Relaxed crystal structures

AgCuGeSe3 (Cc), relaxed in HSE06:
{"group": "Cc", "cell": {"a": 7.04, "b": 12.28, "c": 7.05, "beta": 110.42}, "sites": [["Ag", "4a", 0, 0.2518, 0], ["Cu", "4a", -0.0082, 0.0876, 0.4818], ["Ge", "4a", 0.0231, 0.4182, 0.5153], ["Se", "4a", 0.3729, 0.0702, 0.6395], ["Se", "4a", 0.377, 0.4298, 0.6182], ["Se", "4a", 0.4014, 0.2434, 0.1019]]}

Cu2InBSe4 (I-4), relaxed in HSE06:
{"group": "I-4", "cell": {"a": 5.554, "c": 10.789}, "sites": [["Cu", "2a", 0, 0, 0], ["Cu", "2c", 0, 0.5, 0.25], ["In", "2b", 0, 0, 0.5], ["B", "2d", 0, 0.5, 0.75], ["Se", "8g", 0.2054, 0.2668, 0.8578]]}

RbCuTe3 (P-1), relaxed in HSE06:
{"group": "P-1", "cell": {"a": 6.439, "b": 6.662, "c": 8.637, "alpha": 85.98, "beta": 78.75, "gamma": 69.56}, "sites": [["Rb", "2i", 0.0903, 0.2048, 0.3172], ["Cu", "2i", 0.3833, 0.3595, 0.8448], ["Te", "2i", 0.0475, 0.2451, 0.8169], ["Te", "2i", 0.3426, 0.7285, 0.9577], ["Te", "2i", 0.5064, 0.7028, 0.4578]]}

RbCuTe3 (C2/c), relaxed in HSE06:
{"group": "C2/c", "cell": {"a": 8.33, "b": 14.972, "c": 5.929, "beta": 107.32}, "sites": [["Rb", "4d", 0.25, 0.25, 0.5], ["Cu", "4e", 0, 0.032, 0.25], ["Te", "8f", 0.1646, 0.1044, -0.0144], ["Te", "4e", 0, 0.5297, 0.25]]}

CuMg2AlSe4 (I-4), relaxed in HSE06:
{"group": "I-4", "cell": {"a": 5.783, "c": 11.533}, "sites": [["Cu", "2a", 0, 0, 0], ["Mg", "2b", 0, 0, 0.5], ["Mg", "2c", 0, 0.5, 0.25], ["Al", "2d", 0, 0.5, 0.75], ["Se", "8g", 0.2559, 0.2287, 0.1265]]}
